Relaxed structures: Amm2 KNbO3(010) on Fd-3m Ge(110)

1 cell of KNbO3(010) on 1 of Ge(110), with [100] along [1-10]; the film is strained by +0.9% and −0.8% in the plane and +0.5% along its normal. The learned potential PET-MAD placed the film on the substrate, for up to three pairs of terminations. DFT then relaxed up to 6 Å on each side of the interface, with the rest of the substrate held and the rest of the film rigid, and the same atoms of each slab alone.

The interface (22 Ge, 2 H, 7 K, 7 Nb and 21 O atoms), relaxed in r2SCAN+rVV10:
59
Lattice="4.0008 0 0 0 5.658 0 0 0 56" pbc="T T F"
H 0.011 1.942 6.685
H 2.002 5.136 6.681
Ge 0.004 2.852 7.927
Ge 2.004 4.229 7.927
Ge 2.004 0.001 9.899
Ge 0.004 1.418 9.898
Ge 0.002 2.829 11.901
Ge 2.003 4.246 11.9
Ge 2 0 13.902
Ge 0 1.415 13.902
Ge 0 2.829 15.902
Ge 2 4.244 15.902
Ge 2 0 17.902
Ge 0 1.415 17.902
Ge 0 2.829 19.903
Ge 2 4.244 19.903
Ge 2 0 21.903
Ge 0 1.415 21.903
Ge 3.994 2.831 23.892
Ge 1.994 4.251 23.93
Ge 1.987 0.043 25.908
Ge 3.987 1.457 25.932
Ge 1.98 4.072 27.779
Ge 3.976 2.663 28.034
O 2.045 4.893 29.493
K 0.121 0.926 30.75
O 0.081 3.783 31.101
Nb 2.175 3.936 31.123
O 2.077 2.255 32.169
O 2.09 5.21 32.425
O 0.088 1.08 33.763
Nb 2.096 1.182 33.81
K 0.104 3.955 33.863
O 2.092 2.521 35.122
O 2.092 5.352 35.218
K 0.092 1.138 36.637
O 0.092 3.861 36.635
Nb 2.092 4.068 36.637
O 2.092 2.444 38.07
O 2.093 5.267 38.064
O 0.092 1.032 39.492
Nb 2.092 1.239 39.493
K 0.092 3.967 39.494
O 2.093 2.438 40.92
O 2.092 5.273 40.927
O 0.092 3.861 42.348
Nb 2.092 4.068 42.35
K 0.092 1.138 42.35
O 2.092 2.444 43.783
O 2.093 5.267 43.777
O 0.082 1.036 45.18
Nb 2.198 1.215 45.207
K 0.112 3.933 45.156
O 2.08 5.211 46.504
O 2.091 2.284 46.736
Nb 2.081 4.082 47.941
O 0.089 3.713 48.031
K 0.097 1.067 48.376
O 2.095 5.208 49.303

The strained slab of Amm2 KNbO3(010) alone (7 K, 7 Nb and 21 O atoms), relaxed in r2SCAN+rVV10:
35
Lattice="4.0008 0 0 0 5.658 0 0 0 33.6" pbc="T T F"
O 2.081 5.142 6.999
K 0.068 1.008 7.899
O 0.081 3.652 8.271
Nb 2.067 4.024 8.367
O 2.083 2.195 9.508
O 2.081 5.139 9.815
O 0.086 1.003 11.106
Nb 1.984 1.171 11.072
K 0.051 3.905 11.146
O 2.076 2.472 12.435
O 2.077 5.289 12.562
K 0.07 1.09 13.938
O 0.071 3.813 13.936
Nb 2.07 4.021 13.937
O 2.07 2.396 15.371
O 2.071 5.219 15.364
O 0.071 0.984 16.792
Nb 2.07 1.192 16.794
K 0.07 3.919 16.794
O 2.071 2.39 18.221
O 2.07 5.225 18.227
O 0.071 3.813 19.649
K 0.07 1.09 19.651
Nb 2.07 4.021 19.65
O 2.07 2.396 21.084
O 2.071 5.219 21.077
O 0.06 0.988 22.48
Nb 2.176 1.167 22.507
K 0.091 3.885 22.457
O 2.058 5.163 23.805
O 2.069 2.236 24.037
Nb 2.06 4.035 25.242
O 0.068 3.666 25.331
K 0.075 1.019 25.676
O 2.073 5.16 26.604
